Relaxed structures: BiAlO3

Films of BiAlO3 with (001) faces were cut to different thicknesses. Each has the bulk's composition, and bare surfaces. Indices refer to the conventional cell of the ordered crystal (Pcca). The in-plane lattice was held at the bulk's, and all atoms relaxed.

BiAlO3 (Pcca), relaxed in r2SCAN+D4:
{"group": "Pcca", "cell": {"a": 5.317, "b": 5.046, "c": 9.834}, "sites": [["Al", "4e", 0.25, 0.5, 0.1456], ["Bi", "4d", 0.25, 0, 0.389], ["O", "4c", 0, 0.3837, 0.75], ["O", "8f", 0.1081, 0.2355, 0.0552]]}

The (001) surface of BiAlO3 (Pcca), 4.9 Å film, relaxed in HSE06:
10
Lattice="5.3408 0 0 0 5.0329 0 0 0 16.819" pbc="T T F"
Bi 4.006 0 6.889
O 2.795 1.855 7.207
O 5.216 3.178 7.207
Al 1.335 2.516 8.203
O 0 0.925 8.409
O 2.67 4.108 8.409
Al 4.006 2.516 8.616
O 2.546 1.855 9.612
O 0.124 3.178 9.612
Bi 1.335 0 9.93

The (001) surface of BiAlO3 (Pcca), 4.9 Å film, relaxed in PBEsol:
10
Lattice="5.3253 0 0 0 5.0633 0 0 0 16.819" pbc="T T F"
Bi 3.994 0 6.882
O 2.784 1.865 7.195
O 5.204 3.198 7.195
Al 1.331 2.532 8.204
O 0 0.953 8.409
O 2.663 4.111 8.409
Al 3.994 2.532 8.615
O 2.541 1.865 9.624
O 0.121 3.198 9.624
Bi 1.331 0 9.937

The (001) surface of BiAlO3 (Pcca), 4.9 Å film, relaxed in r2SCAN:
10
Lattice="5.336 0 0 0 5.0514 0 0 0 16.819" pbc="T T F"
Bi 4.002 0 6.876
O 2.79 1.863 7.204
O 5.214 3.188 7.204
Al 1.334 2.526 8.202
O 0 0.94 8.409
O 2.668 4.111 8.409
Al 4.002 2.526 8.617
O 2.546 1.863 9.615
O 0.122 3.188 9.615
Bi 1.334 0 9.943

The (001) surface of BiAlO3 (Pcca), 4.9 Å film, relaxed in r2SCAN+D4:
10
Lattice="5.3169 0 0 0 5.0456 0 0 0 16.819" pbc="T T F"
Bi 3.988 0 6.874
O 2.778 1.861 7.203
O 5.197 3.185 7.203
Al 1.329 2.523 8.202
O 0 0.939 8.409
O 2.658 4.107 8.409
Al 3.988 2.523 8.617
O 2.539 1.861 9.616
O 0.12 3.185 9.616
Bi 1.329 0 9.945

The (001) surface of BiAlO3 (Pcca), 9.8 Å film, relaxed in HSE06:
20
Lattice="5.3408 0 0 0 5.0329 0 0 0 21.7295" pbc="T T F"
Bi 4.006 0 7.008
O 2.234 1.201 6.976
O 0.436 3.832 6.976
Al 1.335 2.516 7.574
O 5.192 1.633 8.379
O 2.819 3.399 8.379
Al 4.006 2.516 9.423
Bi 1.335 0 9.783
O 3.191 1.236 10.313
O 4.82 3.797 10.313
O 0.52 1.236 11.417
O 2.15 3.797 11.417
Bi 4.006 0 11.946
Al 1.335 2.516 12.307
O 2.522 1.633 13.351
O 0.149 3.399 13.351
Al 4.006 2.516 14.155
Bi 1.335 0 14.722
O 4.904 1.201 14.754
O 3.107 3.832 14.754

The (001) surface of BiAlO3 (Pcca), 9.8 Å film, relaxed in PBEsol:
20
Lattice="5.3253 0 0 0 5.0633 0 0 0 21.7295" pbc="T T F"
O 2.221 1.208 6.867
O 0.442 3.856 6.867
Bi 3.994 0 7.14
Al 1.331 2.532 7.511
O 5.227 1.696 8.42
O 2.761 3.367 8.42
Al 3.994 2.532 9.46
Bi 1.331 0 9.744
O 3.179 1.225 10.312
O 4.809 3.839 10.312
O 0.516 1.225 11.417
O 2.146 3.839 11.417
Bi 3.994 0 11.985
Al 1.331 2.532 12.269
O 2.565 1.696 13.31
O 0.098 3.367 13.31
Al 3.994 2.532 14.218
Bi 1.331 0 14.589
O 4.883 1.208 14.863
O 3.105 3.856 14.863

The (001) surface of BiAlO3 (Pcca), 9.8 Å film, relaxed in r2SCAN:
20
Lattice="5.336 0 0 0 5.0514 0 0 0 21.7295" pbc="T T F"
O 2.219 1.203 6.946
O 0.449 3.848 6.946
Bi 4.002 0 7.01
Al 1.334 2.526 7.564
O 5.201 1.662 8.388
O 2.803 3.389 8.388
Al 4.002 2.526 9.435
Bi 1.334 0 9.765
O 3.188 1.239 10.313
O 4.816 3.812 10.313
O 0.52 1.239 11.416
O 2.148 3.812 11.416
Bi 4.002 0 11.964
Al 1.334 2.526 12.295
O 2.533 1.662 13.341
O 0.135 3.389 13.341
Al 4.002 2.526 14.166
Bi 1.334 0 14.719
O 4.887 1.203 14.784
O 3.117 3.848 14.784

The (001) surface of BiAlO3 (Pcca), 9.8 Å film, relaxed in r2SCAN+D4:
20
Lattice="5.3169 0 0 0 5.0456 0 0 0 21.7295" pbc="T T F"
Bi 3.988 0 7.014
O 2.207 1.197 6.968
O 0.451 3.848 6.968
Al 1.329 2.523 7.583
O 5.177 1.657 8.395
O 2.798 3.389 8.395
Al 3.988 2.523 9.448
Bi 1.329 0 9.76
O 3.17 1.24 10.322
O 4.805 3.805 10.322
O 0.512 1.24 11.407
O 2.147 3.805 11.407
Bi 3.988 0 11.969
Al 1.329 2.523 12.282
O 2.518 1.657 13.334
O 0.14 3.389 13.334
Al 3.988 2.523 14.147
Bi 1.329 0 14.715
O 4.865 1.197 14.761
O 3.11 3.848 14.761

The (001) surface of BiAlO3 (Pcca), 14.7 Å film, relaxed in HSE06:
30
Lattice="5.3408 0 0 0 5.0329 0 0 0 26.6401" pbc="T T F"
O 2.236 1.209 6.876
O 0.434 3.824 6.876
Bi 4.006 0 6.978
Al 1.335 2.516 7.502
O 5.21 1.66 8.348
O 2.802 3.373 8.348
Al 4.006 2.516 9.384
Bi 1.335 0 9.753
O 3.219 1.215 10.277
O 4.792 3.817 10.277
O 0.569 1.196 11.396
O 2.102 3.837 11.396
Bi 4.006 0 11.894
Al 1.335 2.516 12.303
O 2.67 1.906 13.32
O 0 3.127 13.32
Al 4.006 2.516 14.337
Bi 1.335 0 14.746
O 4.772 1.196 15.244
O 3.239 3.837 15.244
O 2.122 1.215 16.363
O 0.549 3.817 16.363
Bi 4.006 0 16.887
Al 1.335 2.516 17.256
O 0.131 1.66 18.292
O 2.539 3.373 18.292
Al 4.006 2.516 19.138
Bi 1.335 0 19.662
O 3.105 1.209 19.764
O 4.907 3.824 19.764

The (001) surface of BiAlO3 (Pcca), 14.7 Å film, relaxed in PBEsol:
30
Lattice="5.3253 0 0 0 5.0633 0 0 0 26.6401" pbc="T T F"
O 2.226 1.21 6.84
O 0.437 3.854 6.84
Bi 3.994 0 7.157
Al 1.331 2.532 7.491
O 5.237 1.714 8.422
O 2.751 3.349 8.422
Al 3.994 2.532 9.459
Bi 1.331 0 9.746
O 3.2 1.208 10.312
O 4.788 3.855 10.312
O 0.547 1.203 11.418
O 2.116 3.86 11.418
Bi 3.994 0 11.964
Al 1.331 2.532 12.295
O 2.663 1.89 13.32
O 0 3.173 13.32
Al 3.994 2.532 14.345
Bi 1.331 0 14.676
O 4.779 1.203 15.222
O 3.209 3.86 15.222
O 2.125 1.208 16.328
O 0.537 3.855 16.328
Bi 3.994 0 16.894
Al 1.331 2.532 17.181
O 0.089 1.714 18.218
O 2.574 3.349 18.218
Al 3.994 2.532 19.149
Bi 1.331 0 19.483
O 3.1 1.21 19.8
O 4.888 3.854 19.8

The (001) surface of BiAlO3 (Pcca), 14.7 Å film, relaxed in r2SCAN:
30
Lattice="5.336 0 0 0 5.0514 0 0 0 26.6401" pbc="T T F"
O 2.224 1.212 6.857
O 0.444 3.839 6.857
Bi 4.002 0 7.008
Al 1.334 2.526 7.5
O 5.221 1.691 8.372
O 2.783 3.36 8.372
Al 4.002 2.526 9.41
Bi 1.334 0 9.744
O 3.216 1.218 10.289
O 4.788 3.833 10.289
O 0.565 1.202 11.404
O 2.103 3.849 11.404
Bi 4.002 0 11.924
Al 1.334 2.526 12.299
O 2.668 1.913 13.32
O 0 3.138 13.32
Al 4.002 2.526 14.341
Bi 1.334 0 14.716
O 4.771 1.202 15.236
O 3.233 3.849 15.236
O 2.12 1.218 16.351
O 0.548 3.833 16.351
Bi 4.002 0 16.896
Al 1.334 2.526 17.23
O 0.115 1.691 18.268
O 2.553 3.36 18.268
Al 4.002 2.526 19.14
Bi 1.334 0 19.632
O 3.112 1.212 19.783
O 4.892 3.839 19.783

The (001) surface of BiAlO3 (Pcca), 14.7 Å film, relaxed in r2SCAN+D4:
30
Lattice="5.3169 0 0 0 5.0456 0 0 0 26.6401" pbc="T T F"
O 2.212 1.209 6.875
O 0.447 3.837 6.875
Bi 3.988 0 7.036
Al 1.329 2.523 7.522
O 5.203 1.692 8.398
O 2.773 3.353 8.398
Al 3.988 2.523 9.44
Bi 1.329 0 9.755
O 3.201 1.216 10.313
O 4.775 3.829 10.313
O 0.559 1.2 11.412
O 2.099 3.846 11.412
Bi 3.988 0 11.947
Al 1.329 2.523 12.299
O 2.658 1.909 13.32
O 0 3.136 13.32
Al 3.988 2.523 14.341
Bi 1.329 0 14.693
O 4.758 1.2 15.228
O 3.217 3.846 15.228
O 2.116 1.216 16.328
O 0.542 3.829 16.328
Bi 3.988 0 16.885
Al 1.329 2.523 17.201
O 0.114 1.692 18.243
O 2.544 3.353 18.243
Al 3.988 2.523 19.118
Bi 1.329 0 19.604
O 3.105 1.209 19.765
O 4.87 3.837 19.765

The (001) surface of BiAlO3 (Pcca), 19.6 Å film, relaxed in HSE06:
40
Lattice="5.3408 0 0 0 5.0329 0 0 0 31.5506" pbc="T T F"
O 2.237 1.21 6.845
O 0.433 3.823 6.845
Bi 4.006 0 6.946
Al 1.335 2.516 7.471
O 5.209 1.66 8.317
O 2.802 3.373 8.317
Al 4.006 2.516 9.354
Bi 1.335 0 9.72
O 3.219 1.215 10.247
O 4.792 3.818 10.247
O 0.569 1.196 11.362
O 2.101 3.837 11.362
Bi 4.006 0 11.862
Al 1.335 2.516 12.271
O 2.671 1.919 13.292
O 5.34 3.114 13.292
Al 4.006 2.516 14.309
Bi 1.335 0 14.711
O 4.756 1.184 15.216
O 3.255 3.848 15.216
O 2.086 1.184 16.335
O 0.585 3.848 16.335
Bi 4.006 0 16.84
Al 1.335 2.516 17.241
O 0.001 1.919 18.259
O 2.669 3.114 18.259
Al 4.006 2.516 19.28
Bi 1.335 0 19.689
O 3.239 1.196 20.188
O 4.772 3.837 20.188
O 0.549 1.215 21.304
O 2.122 3.818 21.304
Bi 4.006 0 21.831
Al 1.335 2.516 22.197
O 2.539 1.66 23.234
O 0.132 3.373 23.234
Al 4.006 2.516 24.08
Bi 1.335 0 24.604
O 4.908 1.21 24.706
O 3.104 3.823 24.706

The (001) surface of BiAlO3 (Pcca), 19.6 Å film, relaxed in PBEsol:
40
Lattice="5.3253 0 0 0 5.0633 0 0 0 31.5506" pbc="T T F"
O 2.225 1.209 6.843
O 0.438 3.854 6.843
Bi 3.994 0 7.154
Al 1.331 2.532 7.492
O 5.235 1.713 8.421
O 2.753 3.35 8.421
Al 3.994 2.532 9.46
Bi 1.331 0 9.746
O 3.2 1.209 10.313
O 4.788 3.855 10.313
O 0.547 1.203 11.416
O 2.115 3.86 11.416
Bi 3.994 0 11.964
Al 1.331 2.532 12.295
O 2.664 1.902 13.323
O 5.324 3.162 13.323
Al 3.994 2.532 14.35
Bi 1.331 0 14.675
O 4.766 1.193 15.227
O 3.222 3.871 15.227
O 2.103 1.193 16.324
O 0.559 3.871 16.324
Bi 3.994 0 16.876
Al 1.331 2.532 17.201
O 0.002 1.902 18.228
O 2.661 3.162 18.228
Al 3.994 2.532 19.255
Bi 1.331 0 19.587
O 3.21 1.203 20.134
O 4.778 3.86 20.134
O 0.537 1.209 21.237
O 2.126 3.855 21.237
Bi 3.994 0 21.805
Al 1.331 2.532 22.09
O 2.572 1.713 23.129
O 0.091 3.35 23.129
Al 3.994 2.532 24.058
Bi 1.331 0 24.397
O 4.888 1.209 24.708
O 3.1 3.854 24.708

The (001) surface of BiAlO3 (Pcca), 19.6 Å film, relaxed in r2SCAN:
40
Lattice="5.336 0 0 0 5.0514 0 0 0 31.5506" pbc="T T F"
O 2.223 1.211 6.838
O 0.445 3.84 6.838
Bi 4.002 0 6.986
Al 1.334 2.526 7.48
O 5.22 1.691 8.351
O 2.784 3.36 8.351
Al 4.002 2.526 9.391
Bi 1.334 0 9.724
O 3.216 1.218 10.27
O 4.788 3.834 10.27
O 0.566 1.202 11.381
O 2.102 3.849 11.381
Bi 4.002 0 11.903
Al 1.334 2.526 12.279
O 2.669 1.926 13.303
O 5.335 3.126 13.303
Al 4.002 2.526 14.325
Bi 1.334 0 14.692
O 4.755 1.191 15.221
O 3.249 3.86 15.221
O 2.087 1.191 16.33
O 0.581 3.86 16.33
Bi 4.002 0 16.859
Al 1.334 2.526 17.225
O 0.001 1.926 18.248
O 2.667 3.126 18.248
Al 4.002 2.526 19.272
Bi 1.334 0 19.648
O 3.234 1.202 20.17
O 4.77 3.849 20.17
O 0.548 1.218 21.281
O 2.12 3.834 21.281
Bi 4.002 0 21.827
Al 1.334 2.526 22.16
O 2.552 1.691 23.2
O 0.116 3.36 23.2
Al 4.002 2.526 24.071
Bi 1.334 0 24.564
O 4.891 1.211 24.713
O 3.113 3.84 24.713

The (001) surface of BiAlO3 (Pcca), 19.6 Å film, relaxed in r2SCAN+D4:
40
Lattice="5.3169 0 0 0 5.0456 0 0 0 31.5506" pbc="T T F"
O 2.211 1.209 6.872
O 0.447 3.837 6.872
Bi 3.988 0 7.033
Al 1.329 2.523 7.519
O 5.202 1.693 8.394
O 2.773 3.353 8.394
Al 3.988 2.523 9.437
Bi 1.329 0 9.751
O 3.201 1.216 10.31
O 4.774 3.83 10.31
O 0.56 1.2 11.406
O 2.099 3.846 11.406
Bi 3.988 0 11.943
Al 1.329 2.523 12.295
O 2.66 1.922 13.32
O 5.316 3.124 13.32
Al 3.988 2.523 14.343
Bi 1.329 0 14.685
O 4.743 1.188 15.229
O 3.232 3.857 15.229
O 2.085 1.188 16.322
O 0.574 3.857 16.322
Bi 3.988 0 16.866
Al 1.329 2.523 17.208
O 0.001 1.922 18.231
O 2.657 3.124 18.231
Al 3.988 2.523 19.255
Bi 1.329 0 19.608
O 3.218 1.2 20.144
O 4.757 3.846 20.144
O 0.543 1.216 21.24
O 2.116 3.83 21.24
Bi 3.988 0 21.8
Al 1.329 2.523 22.114
O 2.544 1.693 23.157
O 0.115 3.353 23.157
Al 3.988 2.523 24.032
Bi 1.329 0 24.518
O 4.87 1.209 24.679
O 3.106 3.837 24.679
